Relaxed surfaces of AlInAs2 (Pna21)

Miller indices refer to the conventional cell with roughly a = 7.2 Å, b = 8.3 Å, c = 6.8 Å. A slab's termination, or an adsorbate's site, needn't be the most stable one. Unless it was free, the lattice is the bulk crystal's, which may come from another functional.

A (010) slab (8 Al, 16 As and 8 In atoms), relaxed in r2SCAN:
32
Lattice="6.8288 0 0 0 7.1766 0 0 0 29.0797" pbc="T T F"
As 6.12 6.618 6.97
As 2.468 3.963 7.157
In 3.681 6.179 7.726
Al 0.224 4.56 7.779
As 5.828 3.061 9.242
In 6.795 0.591 9.258
Al 3.331 3.051 9.267
As 2.617 0.689 9.454
As 2.606 4.267 11.302
Al 3.371 6.612 11.446
In 6.783 4.201 11.456
As 5.842 6.673 11.497
As 2.418 0.513 13.422
Al 6.784 0.564 13.491
In 3.372 2.971 13.472
As 6.015 2.897 13.616
As 6.015 6.486 15.463
Al 6.784 4.153 15.589
In 3.372 6.559 15.607
As 2.418 4.102 15.658
In 6.783 0.613 17.624
Al 3.371 3.023 17.634
As 5.842 3.085 17.583
As 2.606 0.679 17.778
As 2.617 4.277 19.625
In 6.795 4.179 19.822
Al 3.331 6.64 19.813
As 5.828 6.649 19.838
Al 0.224 0.972 21.301
In 3.681 2.591 21.354
As 2.468 0.374 21.922
As 6.12 3.03 22.11

A (010) slab (8 Al, 16 As and 8 In atoms), relaxed in r2SCAN:
32
Lattice="6.8288 0 0 0 7.1766 0 0 0 29.0749" pbc="T T F"
As 2.472 0.383 6.978
As 6.124 3.034 7.142
In 3.647 2.559 7.725
Al 0.27 0.928 7.773
Al 6.775 4.117 9.249
As 6.018 6.481 9.232
In 3.346 6.576 9.274
As 2.422 4.107 9.459
As 5.838 3.085 11.292
In 6.782 0.617 11.433
As 2.608 0.675 11.506
Al 3.37 3.021 11.458
As 2.605 4.273 13.423
In 6.789 4.205 13.48
Al 3.367 6.609 13.483
As 5.829 6.658 13.607
As 2.415 0.518 15.468
Al 6.781 0.568 15.592
In 3.374 2.972 15.595
As 6.019 2.904 15.652
Al 6.784 4.155 17.617
As 6.022 6.502 17.569
In 3.368 6.56 17.642
As 2.423 4.092 17.783
As 5.837 3.07 19.616
In 6.761 0.601 19.801
As 2.603 0.695 19.843
Al 3.36 3.06 19.826
Al 3.684 6.249 21.302
In 0.233 4.617 21.35
As 2.71 4.142 21.933
As 5.886 6.794 22.097

A (100) slab (8 Al, 16 As and 8 In atoms), relaxed in r2SCAN:
32
Lattice="6.8288 0 0 0 8.3086 0 0 0 26.4669" pbc="T T F"
As 6.193 5.285 6.942
As 5.949 0.937 7.063
In 3.783 5.22 7.745
Al 3.737 1.006 7.866
Al 6.685 7.268 8.328
As 2.388 7.36 8.338
In 6.696 3.11 8.369
As 2.569 3.025 8.552
As 6.019 7.179 10.727
Al 3.366 3.117 10.905
As 5.829 3.211 10.897
In 3.369 7.28 10.853
In 6.763 1.036 12.04
As 2.396 5.1 11.966
Al 6.757 5.198 11.984
As 2.583 1.142 12.139
As 5.997 5.296 14.328
In 3.349 5.19 14.427
As 5.811 0.946 14.501
Al 3.342 1.044 14.483
In 6.783 3.125 15.613
Al 6.78 7.271 15.562
As 2.415 7.366 15.57
As 2.605 3.025 15.74
As 5.984 7.18 17.915
Al 3.271 3.113 18.139
As 5.803 3.205 18.129
In 3.282 7.264 18.097
Al 0.323 5.16 18.601
In 0.369 1.066 18.722
As 2.535 5.092 19.403
As 2.779 1.131 19.525

A (110) slab (8 Al, 16 As and 8 In atoms), relaxed in r2SCAN with the first 12 atoms held:
32
Lattice="6.8288 0 0 0 10.979 0 0 0 24.286" pbc="T T F"
As 6.064 1.964 10.197
In 3.419 1.92 10.311
As 2.649 8.343 11.227
In 0.005 8.224 11.254
As 6.064 5.73 11.685
In 3.419 5.85 11.658
In 0.005 1.175 12.601
As 2.649 1.131 12.716
Al 3.413 9.798 13.057
As 5.877 9.761 13.17
As 2.462 4.939 13.942
Al 6.827 5.056 13.923
As 2.784 7.583 7.094
As 5.937 4.897 7.569
In 0.323 7.172 7.741
Al 3.713 5.624 8.11
As 2.609 0.382 8.313
As 5.866 9.146 8.921
Al 0.372 0.179 9.026
Al 3.337 9.114 8.956
As 2.461 4.317 9.724
Al 6.793 4.303 9.789
As 5.883 2.84 14.426
Al 3.395 2.706 14.482
In 3.782 6.768 15.249
As 2.448 9.01 15.203
Al 6.76 8.871 15.324
As 6.242 6.519 15.833
In 0.342 1.462 16.271
In 3.787 10.834 16.563
As 2.757 2.219 16.808
As 6.19 10.266 17.294

A (120) slab (12 Al, 24 As and 12 In atoms), relaxed in r2SCAN:
48
Lattice="6.8288 0 0 0 16.5846 0 0 0 22.986" pbc="T T F"
As 2.519 16.558 6.899
As 2.744 4.286 6.999
As 2.516 12.287 7.077
As 2.752 8.307 7.182
In 0.348 4.145 7.84
Al 0.359 16.533 7.847
In 0.306 8.332 7.859
Al 0.301 12.428 7.867
In 3.268 2.057 8.34
Al 3.274 6.24 8.415
Al 3.256 10.373 8.426
As 5.782 10.493 8.438
In 3.244 14.475 8.36
As 5.966 14.498 8.369
As 5.966 1.931 8.57
As 5.785 6.223 8.64
As 2.383 6.179 10.734
As 2.571 10.477 10.815
As 2.393 1.937 10.875
Al 6.75 2.037 10.933
Al 6.74 6.172 10.935
In 6.744 10.372 10.957
As 2.584 14.527 10.965
In 6.755 14.538 10.957
In 3.341 4.095 12.029
As 5.999 4.106 12.021
In 3.33 8.261 12.029
Al 3.336 0.011 12.053
As 5.808 0.112 12.111
Al 3.325 12.461 12.051
As 5.985 8.157 12.171
As 5.797 12.454 12.252
As 2.37 12.41 14.346
As 2.552 0.118 14.416
As 2.368 8.14 14.548
As 2.552 4.135 14.617
In 6.658 4.158 14.626
Al 6.67 8.26 14.56
Al 6.688 12.394 14.571
In 6.682 16.576 14.646
Al 3.774 2.101 15.139
Al 3.715 6.205 15.119
In 3.72 10.301 15.127
In 3.763 14.488 15.146
As 6.167 10.327 15.804
As 5.93 6.346 15.909
As 6.158 14.347 15.987
As 5.933 2.075 16.087

A (210) slab (16 Al, 32 As and 16 In atoms), relaxed in r2SCAN with the first 24 atoms held:
64
Lattice="6.8288 0 0 0 18.1008 0 0 0 26.9195" pbc="T T F"
Al 3.413 14.049 11.284
As 5.877 13.98 11.381
In 0.005 16.433 11.556
As 2.649 16.357 11.652
As 6.064 2.953 12.049
In 3.419 3.075 12.059
In 0.005 5.461 12.386
As 2.649 5.583 12.396
As 6.064 10.28 12.793
In 3.419 10.204 12.889
As 2.462 12.657 13.064
Al 6.827 12.588 13.161
Al 3.413 17.371 13.758
As 5.877 17.489 13.775
As 2.462 1.521 13.965
Al 6.827 1.638 13.981
Al 3.413 6.422 14.579
As 5.877 6.353 14.675
As 2.649 8.73 14.946
In 0.005 8.806 14.85
As 6.064 13.426 15.343
In 3.419 13.548 15.353
In 0.005 15.934 15.68
As 2.649 16.056 15.691
As 5.939 14.513 6.978
As 2.511 16.885 7.197
Al 3.691 14.876 7.725
As 5.93 3.383 7.866
Al 0.251 16.411 7.877
As 2.751 6.05 8.174
As 6.211 10.485 8.519
Al 3.689 3.88 8.566
In 0.268 5.534 8.704
In 6.734 13.021 9.033
As 2.606 13.187 9.104
In 3.787 10.842 9.223
In 3.391 17.795 9.521
As 6.057 17.911 9.496
As 2.455 2.167 9.75
Al 6.791 2.156 9.806
Al 3.407 6.857 10.4
As 5.886 7.051 10.466
Al 6.805 9.353 10.61
As 2.455 9.126 10.66
As 6.057 2.68 16.088
In 3.401 2.484 16.261
As 2.477 4.989 16.36
Al 6.823 5.003 16.526
Al 3.403 9.705 17.113
As 5.885 9.875 17.091
As 2.466 11.985 17.279
Al 6.815 12.151 17.342
In 0.364 0.969 17.711
Al 3.306 16.969 17.92
As 5.833 16.853 18.007
In 3.743 6.335 18.226
As 2.787 1.209 18.473
In 0.327 8.026 18.468
As 6.169 5.645 18.807
In 3.684 13.52 19.024
As 2.759 8.537 19.178
Al 0.291 15.141 19.157
As 6.161 12.982 19.559
As 2.518 15.664 19.86

A (320) slab (20 Al, 40 As and 20 In atoms), relaxed in r2SCAN:
80
Lattice="6.8288 0 0 0 28.7632 0 0 0 22.882" pbc="T T F"
As 6.091 25.683 6.971
As 2.44 28.308 6.956
As 5.847 4.198 7.099
As 2.438 6.566 7.055
As 6.108 18.308 7.083
As 2.692 21.24 7.117
As 5.863 11.186 7.211
As 2.687 13.878 7.218
In 3.681 18.916 7.729
In 3.641 26.13 7.689
Al 0.239 27.739 7.734
Al 3.589 4.616 7.816
Al 0.178 6.179 7.784
In 0.21 13.412 7.804
In 0.271 20.605 7.761
Al 3.628 11.769 7.861
As 2.386 10.193 9.219
In 3.311 0.532 9.253
As 5.986 0.473 9.329
In 6.729 3.029 9.302
In 3.322 7.71 9.275
As 5.988 7.829 9.253
Al 6.721 10.196 9.284
Al 3.333 14.947 9.333
As 2.402 17.236 9.303
Al 6.749 17.409 9.281
Al 3.331 22.144 9.314
In 6.759 24.631 9.313
As 2.569 3.083 9.401
As 5.814 15.123 9.373
As 5.816 22.154 9.451
As 2.586 24.5 9.476
As 6.002 18.613 11.324
As 2.404 21.037 11.323
As 6.003 11.233 11.419
In 3.339 11.347 11.413
In 3.337 18.551 11.406
Al 6.752 20.976 11.402
As 2.402 28.034 11.412
Al 6.753 28.156 11.416
Al 3.337 4.168 11.48
In 6.752 6.593 11.476
In 6.753 13.797 11.469
As 2.588 13.911 11.463
Al 3.338 25.751 11.466
As 5.817 25.874 11.47
As 5.818 4.107 11.559
As 2.588 6.531 11.558
As 6.001 0.644 13.406
As 2.402 2.99 13.431
As 2.399 10.022 13.509
Al 6.748 10.197 13.549
As 5.984 22.061 13.48
In 3.345 0.513 13.569
Al 6.745 3.001 13.568
Al 3.334 7.735 13.6
As 5.816 7.908 13.579
Al 3.307 14.949 13.598
As 2.574 17.315 13.629
In 6.736 17.434 13.607
In 3.314 22.115 13.579
In 6.725 24.612 13.629
As 2.571 24.672 13.553
As 5.8 14.951 13.663
Al 0.214 13.375 15.021
In 3.685 4.54 15.121
In 3.624 11.733 15.078
Al 3.592 18.965 15.098
Al 0.175 20.528 15.065
Al 3.654 26.168 15.148
In 0.266 6.228 15.153
In 0.227 27.777 15.193
As 6.102 11.267 15.664
As 2.449 13.958 15.671
As 6.106 3.904 15.765
As 2.694 6.837 15.799
As 5.852 18.578 15.827
As 2.433 20.947 15.783
As 5.855 25.6 15.926
As 2.676 28.224 15.911

A (210) slab (32 Al, 64 As and 32 In atoms), relaxed in r2SCAN:
128
Lattice="6.8288 0 0 0 36.2016 0 0 0 27.7395" pbc="T T F"
As 5.879 32.619 6.979
As 2.452 34.979 7.203
Al 3.634 32.974 7.74
As 5.887 3.376 7.851
As 5.87 21.459 7.865
Al 0.193 34.51 7.89
As 2.71 6.042 8.161
As 2.681 24.129 8.17
As 6.133 10.478 8.547
As 6.142 28.586 8.498
Al 3.651 3.874 8.569
Al 3.645 21.972 8.58
In 0.232 5.518 8.705
In 0.2 23.603 8.71
As 2.712 13.364 8.918
In 6.685 31.116 9.017
As 2.55 31.299 9.138
As 6.138 17.803 9.236
In 3.728 28.954 9.241
In 3.703 10.985 9.274
In 0.29 12.672 9.516
In 3.342 35.908 9.513
As 6.006 36 9.521
As 2.361 20.264 9.736
Al 6.748 2.144 9.787
As 2.411 2.172 9.766
Al 6.665 20.142 9.791
In 3.724 18.049 10.032
Al 3.366 6.872 10.376
Al 3.345 24.966 10.375
As 5.821 25.153 10.449
As 5.844 7.027 10.471
Al 6.781 9.306 10.608
Al 6.749 27.45 10.581
As 2.433 9.141 10.656
As 2.395 27.23 10.674
Al 3.369 14.012 11.194
Al 3.345 32.164 11.332
As 5.848 14.021 11.382
In 6.774 16.523 11.437
As 5.816 32.073 11.366
As 2.586 34.479 11.648
In 6.763 34.527 11.604
As 2.595 16.327 11.655
As 6.017 2.955 12.018
As 5.996 21.051 12.017
In 3.363 3.055 12.097
In 3.34 21.193 12.078
In 6.784 5.471 12.418
As 2.609 5.589 12.363
In 6.747 23.575 12.383
As 2.575 23.708 12.373
As 6.023 10.292 12.764
As 5.995 28.386 12.756
In 3.368 10.18 12.92
In 3.348 28.279 12.928
As 2.422 12.659 13.038
As 2.384 30.74 13.079
Al 6.776 12.611 13.185
Al 6.744 30.695 13.165
As 5.827 17.485 13.73
Al 3.364 17.342 13.777
Al 3.332 35.465 13.772
As 5.801 35.615 13.798
As 2.387 19.595 13.942
As 2.413 1.525 14.01
Al 6.778 1.668 13.963
Al 6.747 19.746 13.967
Al 3.361 6.398 14.554
Al 3.33 24.516 14.575
As 5.837 6.35 14.701
As 5.799 24.471 14.661
In 6.782 8.829 14.819
In 6.762 26.932 14.811
As 2.609 8.717 14.976
As 2.581 26.825 14.984
In 3.37 13.538 15.321
As 6.024 13.421 15.377
As 5.99 31.503 15.367
In 3.332 31.636 15.356
In 6.777 15.954 15.642
As 2.603 16.055 15.722
In 6.754 34.018 15.661
As 2.582 34.16 15.722
As 6.009 2.682 16.085
In 3.348 20.684 16.136
As 6 20.732 16.091
In 3.359 2.486 16.303
As 2.434 4.988 16.357
Al 6.76 23.047 16.407
As 2.402 23.138 16.374
Al 6.783 4.997 16.546
Al 3.366 9.704 17.132
As 5.847 9.868 17.083
As 5.81 27.981 17.065
Al 3.334 27.761 17.159
As 2.429 11.983 17.268
As 2.407 30.058 17.291
Al 6.78 12.137 17.364
Al 6.76 30.245 17.364
In 0.31 0.96 17.707
Al 3.251 35.069 17.949
As 5.825 16.838 17.974
Al 3.334 16.865 17.953
As 5.775 34.947 18.003
In 3.704 6.337 18.224
As 2.592 19.211 18.219
In 6.756 19.303 18.227
As 2.723 1.206 18.504
In 0.289 8.024 18.466
In 0.314 26.257 18.498
As 5.965 23.912 18.601
In 3.271 24.095 18.722
As 6.126 5.646 18.821
In 3.647 13.492 19.035
In 3.615 31.608 19.029
As 2.718 8.532 19.192
Al 0.236 15.135 19.171
As 2.727 26.625 19.241
Al 0.23 33.239 19.16
As 6.125 12.968 19.578
As 6.095 31.082 19.57
Al 3.608 20.701 19.849
As 2.472 15.634 19.888
As 2.456 33.752 19.875
Al 0.22 22.236 19.999
As 5.866 20.232 20.537
As 2.465 22.592 20.761

A (110) slab (16 Al, 32 As and 16 In atoms), relaxed in r2SCAN:
64
Lattice="6.8288 0 0 0 21.9579 0 0 0 25.6598" pbc="T T F"
As 2.703 19.462 6.982
As 6.098 16.572 7.47
In 0.3 18.932 7.742
In 3.675 17.293 8.022
As 2.743 1.234 8.417
As 2.679 12.197 8.413
As 5.855 9.558 8.93
Al 3.274 20.856 8.946
In 0.302 1.015 9.075
In 0.203 11.855 9.091
As 5.787 20.74 9.125
Al 3.616 10.249 9.456
As 2.487 4.967 9.572
Al 6.753 16.045 9.779
As 2.405 15.907 9.868
Al 3.239 2.74 10.3
As 5.768 2.861 10.329
Al 3.336 13.656 10.273
As 5.814 13.828 10.318
Al 0.28 4.877 10.425
As 2.388 8.943 11.086
Al 6.718 8.971 11.148
As 2.388 19.987 11.1
Al 6.743 19.945 11.276
In 3.339 6.479 11.526
As 5.985 17.618 11.549
As 6.004 6.65 11.636
In 3.327 17.588 11.713
As 2.584 2.085 12.606
In 6.734 12.911 12.648
As 2.567 13.031 12.556
In 6.752 1.95 12.66
In 3.338 10.526 13
In 3.319 21.523 13.011
As 5.998 10.392 13.054
As 5.981 21.404 13.104
In 6.742 16.847 13.947
As 2.589 5.827 14.024
In 6.754 5.998 14.134
As 2.57 16.817 14.111
Al 3.329 14.49 14.383
Al 3.303 3.506 14.511
As 5.802 3.534 14.573
As 5.803 14.447 14.56
Al 3.694 7.6 15.235
As 2.354 9.616 15.33
As 2.4 20.607 15.342
Al 6.653 9.737 15.36
Al 6.751 20.779 15.387
As 5.819 18.527 15.792
Al 3.339 18.39 15.881
As 5.901 7.51 16.088
Al 0.201 2.227 16.204
As 2.372 13.695 16.535
In 3.617 0.621 16.569
In 3.717 11.462 16.585
As 2.441 2.919 16.73
Al 6.689 13.579 16.714
As 6.094 0.28 17.247
As 6.157 11.242 17.243
In 0.26 17.141 17.638
In 3.714 15.503 17.917
As 2.683 17.863 18.189
As 6.118 14.972 18.678
